Relaxed surfaces of ZnGaNOF6 (Pnma)

Miller indices refer to the conventional cell with roughly a = 7.1 Å, b = 7.3 Å, c = 9.6 Å. A slab's termination, or an adsorbate's site, needn't be the most stable one. Unless it was free, the lattice is the bulk crystal's, which may come from another functional.

A (010) slab (48 F, 8 Ga, 8 N, 8 O and 8 Zn atoms), relaxed in r2SCAN+rVV10:
80
Lattice="7.1204 0 0 0 9.5743 0 0 0 28.4655" pbc="T T F"
F 1.592 8.771 6.941
F 1.785 1.91 7.193
F 6.327 1.512 7.288
Ga 0.664 0.511 7.631
F 5.669 4.447 7.658
N 0.001 5.47 8.204
N 4.088 9.421 8.211
F 3.996 1.829 8.623
F 6.593 8.923 8.635
Zn 5.726 2.864 8.783
Zn 2.268 2.799 8.901
F 3.074 4.605 8.929
O 6.802 6.099 9.04
O 3.71 8.891 9.073
F 0.481 3.451 9.179
F 1.354 0.731 9.441
F 6.078 1.47 10.207
F 5.212 3.967 10.428
Ga 6.975 9.47 10.49
F 0.929 8.01 10.729
Ga 3.491 4.7 10.756
F 4.234 6.393 10.774
F 2.758 2.936 10.856
F 5.405 8.669 10.996
F 1.816 5.445 11.201
F 0.358 0.558 12.19
O 0.317 3.632 12.184
N 6.469 4.07 12.369
F 6.596 6.217 12.42
Zn 1.428 6.965 12.397
Zn 4.921 7.328 12.437
F 3.064 8.163 12.477
N 2.975 0.751 12.568
F 3.907 4.556 12.605
O 3.932 1.173 12.831
F 5.463 8.927 13.615
F 0.782 8.036 13.916
Ga 7.115 0.129 14.039
F 1.872 5.653 13.984
F 6.298 1.786 14.231
F 4.382 6.573 14.235
Ga 3.565 4.917 14.427
F 1.689 0.866 14.482
F 2.779 3.249 14.55
F 5.218 4.139 14.85
O 6.749 5.96 15.635
N 0.585 5.538 15.897
F 6.773 9.343 15.861
F 4.084 1.43 16.046
Zn 5.759 2.541 16.029
F 0.496 3.376 15.988
Zn 2.132 2.178 16.069
N 4.211 8.857 16.096
F 3.202 5.345 16.276
O 3.244 8.419 16.282
F 1.744 0.657 17.264
F 5.276 3.882 17.469
F 0.803 7.723 17.609
F 6.447 1.606 17.692
F 2.631 3.223 17.737
Ga 0.07 9.487 17.709
Ga 3.706 4.683 17.975
F 5.468 8.754 18.038
F 4.602 6.257 18.258
F 2.206 5.518 19.025
F 3.08 8.238 19.286
O 3.878 1.311 19.426
O 6.971 4.103 19.393
F 0.486 9.392 19.536
Zn 1.293 7.586 19.564
Zn 4.955 7.651 19.683
F 4.087 4.136 19.831
F 6.684 6.616 19.843
N 3.56 0.683 20.261
N 6.592 4.634 20.255
Ga 2.896 5.298 20.835
F 5.011 9.235 20.807
F 4.354 6.299 21.177
F 1.775 6.697 21.272
F 1.968 3.984 21.525

A (010) slab (48 F, 8 Ga, 8 N, 8 O and 8 Zn atoms), relaxed in r2SCAN+rVV10 with the first 28 atoms held:
80
Lattice="7.1204 0 0 0 9.5743 0 0 0 27.096" pbc="T T F"
F 1.689 0.722 11.971
F 5.249 4.065 11.971
F 6.336 1.668 12.209
F 2.776 3.12 12.209
Ga 0 0 12.417
Ga 3.56 4.787 12.417
F 4.345 6.455 12.625
F 0.785 7.907 12.625
F 1.871 5.509 12.863
F 5.431 8.852 12.863
F 0.323 0.451 14.233
N 2.944 0.682 14.233
O 3.934 1.112 14.233
O 0.374 3.675 14.233
N 6.504 4.105 14.233
F 3.883 4.336 14.233
F 6.615 6.16 14.233
Zn 1.443 6.94 14.233
Zn 5.003 7.421 14.233
F 3.055 8.201 14.233
F 1.871 5.509 15.602
F 5.431 8.852 15.602
F 4.345 6.455 15.84
F 0.785 7.907 15.84
Ga 0 0 16.048
Ga 3.56 4.787 16.048
F 6.336 1.668 16.257
F 2.776 3.12 16.257
F 6.998 6.625 6.662
F 3.437 7.737 6.662
F 4.545 5.077 7.07
F 0.985 9.285 7.07
Zn 5.173 6.983 7.214
Zn 1.613 7.378 7.214
O 3.884 1.211 7.577
O 0.324 3.576 7.577
F 2.162 5.639 8.026
F 5.722 8.722 8.026
N 3.847 0.475 8.372
N 0.287 4.312 8.372
F 6.406 1.526 8.771
F 2.846 3.261 8.771
Ga 3.732 4.883 8.776
Ga 0.172 9.478 8.776
F 4.536 6.593 9.084
F 0.976 7.769 9.084
F 1.764 0.754 9.296
F 5.324 4.034 9.296
F 4.123 1.52 10.359
F 0.563 3.267 10.359
Zn 2.214 2.189 10.61
Zn 5.775 2.598 10.61
F 3.108 5.154 10.573
F 6.668 9.208 10.573
O 6.875 5.941 11.011
N 0.769 6.322 11.02
N 4.329 8.039 11.02
O 3.315 8.42 11.011
F 1.705 0.738 16.389
F 5.265 4.049 16.389
F 3.217 5.313 17.849
F 6.777 9.048 17.849
F 4.131 1.609 17.903
Zn 2.236 2.143 17.912
Zn 5.797 2.644 17.912
F 0.571 3.179 17.903
N 0.508 5.764 18.783
N 4.068 8.597 18.783
F 1.631 0.722 19.113
F 5.191 4.065 19.113
O 6.765 6.156 19.311
O 3.205 8.206 19.311
Ga 7.082 0.001 19.624
F 6.34 1.643 19.622
F 2.78 3.144 19.622
Ga 3.521 4.786 19.624
F 1.835 5.52 20.085
F 5.395 8.842 20.085
F 4.336 6.072 20.499
F 0.776 8.29 20.499

A (011) slab (48 F, 8 Ga, 8 N, 8 O and 8 Zn atoms), relaxed in r2SCAN+rVV10 with the first 30 atoms held:
80
Lattice="7.1204 0 0 0 12.0172 0 0 0 25.5127" pbc="T T F"
O 0.374 0.787 10.808
F 1.871 3.076 10.791
O 3.186 6.795 10.808
F 1.689 9.084 10.791
Ga 3.56 2.77 11.583
Ga 0 8.779 11.583
F 5.249 2.464 12.375
O 6.746 4.754 12.357
F 5.431 8.473 12.375
O 3.934 10.762 12.357
N 0.617 4.41 12.617
N 2.944 10.419 12.617
F 2.776 1.567 12.756
F 3.238 4.227 12.756
F 0.785 7.576 12.756
F 0.323 10.236 12.756
F 6.336 0.411 13.634
F 4.345 6.419 13.634
F 0.505 2.774 13.859
F 3.055 8.782 13.859
Zn 5.677 2.152 14.331
Zn 5.003 8.16 14.331
F 1.871 5.81 14.395
F 1.689 11.818 14.395
Ga 3.56 4.965 14.476
Ga 0 10.973 14.476
Zn 2.117 1.769 14.621
F 5.249 4.12 14.557
Zn 1.443 7.778 14.621
F 5.431 10.128 14.557
F 2.991 11.131 7.522
F 4.406 1.825 7.73
F 6.068 7.936 7.852
F 3.116 4.154 8.077
F 5.879 5.369 8.207
F 0.388 10.242 8.166
F 1.518 7.635 8.443
F 1.902 1.502 8.521
Zn 4.923 3.546 8.596
Zn 5.675 9.729 8.628
Ga 3.51 0.477 8.677
Ga 7.086 6.671 8.718
F 5.158 11.599 8.834
Zn 1.531 3.451 8.871
Zn 2.104 9.781 8.855
F 6.764 2.886 8.953
F 3.886 8.919 9.116
F 1.037 5.328 9.425
N 0.137 0.721 9.76
N 3.416 6.844 9.756
F 2.59 11.433 9.971
F 4.035 1.514 10.248
F 4.386 4.064 10.434
F 6.614 7.282 10.4
F 6.284 9.979 10.478
F 4.055 1.218 15.072
F 6.613 7.246 15.074
F 2.741 3.511 15.313
F 0.823 9.533 15.324
F 6.418 2.282 16.202
F 6.837 11.629 16.218
F 3.771 5.644 16.274
F 4.426 8.53 16.273
N 4.311 11.63 16.323
N 6.42 5.581 16.388
F 2.031 7.504 16.533
F 1.682 1.313 16.593
O 3.347 11.251 16.644
O 0.281 5.306 16.763
Ga 3.743 7.207 17.324
Ga 7.03 1.058 17.472
N 0.89 9.893 17.754
F 5.441 6.667 17.881
F 5.307 0.735 18.04
O 2.926 3.181 18.043
O 0.047 9.301 18.091
N 2.547 2.198 18.312
F 0.709 11.695 18.531
F 0.559 2.366 18.635
F 3.092 7.598 18.909

A (110) slab (72 F, 12 Ga, 12 N, 12 O and 12 Zn atoms), relaxed in r2SCAN+rVV10 with the first 56 atoms held:
120
Lattice="9.5743 0 0 0 10.1709 0 0 0 29.7277" pbc="T T F"
F 3.12 5.582 11.465
F 1.668 0.199 11.757
F 8.852 1.3 11.944
N 5.469 8.241 11.881
F 3.414 8.319 11.961
O 1.112 3.326 12.054
F 4.336 3.362 12.091
F 0.722 6.513 12.074
F 5.509 5.748 12.569
O 5.899 8.935 12.589
F 9.123 8.899 12.552
F 4.065 0.79 12.699
F 8.201 3.941 12.682
N 0.682 4.019 12.762
F 6.455 1.891 12.887
F 7.907 6.678 13.178
Zn 2.634 9.683 13.352
Ga 4.787 2.291 13.593
Ga 0 7.376 13.593
Zn 6.94 5.07 13.833
F 1.668 8.075 14.007
F 3.12 2.691 14.299
N 8.893 0.563 14.424
F 1.373 0.641 14.503
F 5.509 3.792 14.486
O 3.675 5.818 14.597
F 0.451 5.854 14.634
F 4.065 9.005 14.617
F 5.239 1.22 15.094
O 8.462 1.256 15.131
F 8.852 8.24 15.111
F 0.722 3.282 15.241
F 6.16 6.434 15.225
N 4.105 6.512 15.304
F 7.907 4.383 15.429
F 6.455 9.171 15.721
Zn 2.153 2.005 15.894
Ga 0 4.783 16.135
Ga 4.787 9.869 16.135
Zn 7.421 7.562 16.376
F 3.12 0.396 16.549
F 1.668 5.184 16.841
F 3.414 3.133 17.045
N 5.469 3.055 16.966
F 8.852 6.284 17.029
O 1.112 8.31 17.139
F 0.722 1.326 17.159
F 4.336 8.347 17.176
F 9.123 3.713 17.636
F 5.509 0.562 17.653
O 5.899 3.749 17.673
F 4.065 5.775 17.783
F 8.201 8.926 17.767
N 0.682 9.004 17.846
F 6.455 6.875 17.971
F 7.907 1.492 18.263
O 0.616 8.785 6.501
F 0.544 1.278 6.945
F 5.949 7.004 7.243
F 9.232 3.918 7.391
N 0.31 9.298 7.419
F 8.02 9.161 7.503
F 3.603 5.927 7.694
F 7.731 1.709 8.078
O 7.055 4.821 8.171
Ga 9.521 2.301 8.323
Ga 4.698 7.32 8.431
N 8.069 5.021 8.498
F 1.724 2.945 8.693
Zn 2.48 4.69 8.682
Zn 7.042 0.028 8.799
F 5.418 9.053 8.84
F 3.174 7.963 9.189
F 1.291 5.89 9.447
F 0.321 0.86 9.532
F 4.067 3.974 9.578
O 3.612 0.697 9.725
F 8.823 3.193 9.89
F 5.286 6.372 9.931
F 6.131 1.322 10.146
F 0.752 8.521 10.155
N 4.102 1.434 10.347
F 7.852 9.497 10.426
F 6.436 4.131 10.658
Zn 2.067 7.193 10.768
Ga 9.564 9.952 11.047
Ga 4.794 4.88 11.074
Zn 7.453 2.555 11.274
Zn 2.666 4.52 18.454
Ga 0.007 2.194 18.654
Ga 4.777 7.293 18.68
Zn 6.854 10.052 18.96
F 1.649 2.943 19.069
F 3.065 7.748 19.302
N 8.889 5.641 19.381
F 1.344 5.752 19.582
F 5.539 8.724 19.573
F 0.498 0.702 19.796
F 4.035 3.882 19.838
O 8.399 6.377 20.003
F 8.854 3.1 20.15
F 5.108 6.215 20.196
F 6.079 1.185 20.281
F 7.961 9.282 20.539
Zn 2.254 7.047 20.929
F 0.631 8.193 20.888
Zn 7.267 2.385 21.046
F 6.511 4.13 21.035
N 3.281 2.054 21.23
Ga 9.485 9.925 21.297
Ga 4.734 4.773 21.405
O 2.268 2.253 21.557
F 2.944 5.365 21.649
F 8.391 1.147 22.034
F 3.233 8.084 22.224
F 4.445 3.156 22.337
N 5.097 7.948 22.309
F 1.162 0.071 22.485
F 5.331 5.796 22.783
O 5.403 8.46 23.227

A (101) slab (48 F, 8 Ga, 8 N, 8 O and 8 Zn atoms), relaxed in r2SCAN+rVV10 with the first 28 atoms held:
80
Lattice="7.2628 0 0 0 11.9317 0 0 0 27.295" pbc="T T F"
F 1.816 9.569 11.319
F 4.078 1.846 11.715
F 6.817 1.846 11.715
F 0.208 4.303 12.415
F 3.423 4.303 12.415
F 1.816 6.475 12.423
F 4.078 8.971 12.577
F 6.817 8.971 12.577
N 1.816 1.13 12.746
O 5.447 6.606 12.684
F 5.447 11.838 13.234
O 1.816 0.193 13.284
Zn 1.816 4.686 13.52
N 1.816 8.19 13.56
N 5.447 6.36 13.735
Zn 5.447 9.864 13.775
O 5.447 2.425 14.011
F 1.816 2.712 14.061
N 5.447 1.488 14.549
O 1.816 7.944 14.611
F 0.446 5.579 14.718
F 3.185 5.579 14.718
F 5.447 8.075 14.872
F 3.84 10.246 14.88
F 7.054 10.246 14.88
F 0.446 0.772 15.58
F 3.185 0.772 15.58
F 5.447 4.98 15.976
O 5.447 10.621 7.374
F 5.447 4.268 7.611
O 5.447 6.674 8.277
Zn 5.447 2.593 8.544
N 5.447 10.601 8.464
N 5.447 5.753 8.851
F 0.141 9.848 8.949
F 3.49 9.848 8.949
F 0.016 2.641 9.097
F 3.616 2.641 9.097
F 5.447 0.767 9.188
F 0.441 5.04 9.926
F 3.19 5.04 9.926
F 0.339 7.592 10.287
F 3.293 7.592 10.287
F 5.447 8.95 10.39
Zn 1.816 6.354 10.485
F 5.447 3.802 10.584
Ga 0.008 9.382 10.735
Ga 3.623 9.382 10.735
Ga 0.058 3.41 10.801
Ga 3.573 3.41 10.801
F 1.816 2.849 10.912
Zn 5.447 0.44 11.213
F 3.906 11.167 11.169
F 6.988 11.167 11.169
Zn 1.816 2.178 16.082
F 0.274 3.383 16.126
F 3.357 3.383 16.126
F 5.447 11.7 16.383
Ga 3.69 11.139 16.494
Ga 7.204 11.139 16.494
Ga 3.639 5.167 16.56
Ga 7.255 5.167 16.56
F 1.816 10.748 16.711
Zn 5.447 8.195 16.81
F 1.816 5.599 16.905
F 3.97 6.958 17.008
F 6.924 6.958 17.008
F 4.072 9.509 17.369
F 6.822 9.509 17.369
F 1.816 1.851 18.107
F 3.647 11.908 18.198
F 7.247 11.908 18.198
F 3.773 4.702 18.346
F 7.121 4.702 18.346
N 1.816 8.797 18.444
Zn 1.816 0.024 18.751
N 1.816 3.948 18.831
O 1.816 7.876 19.018
F 1.816 10.282 19.684
O 1.816 3.928 19.921
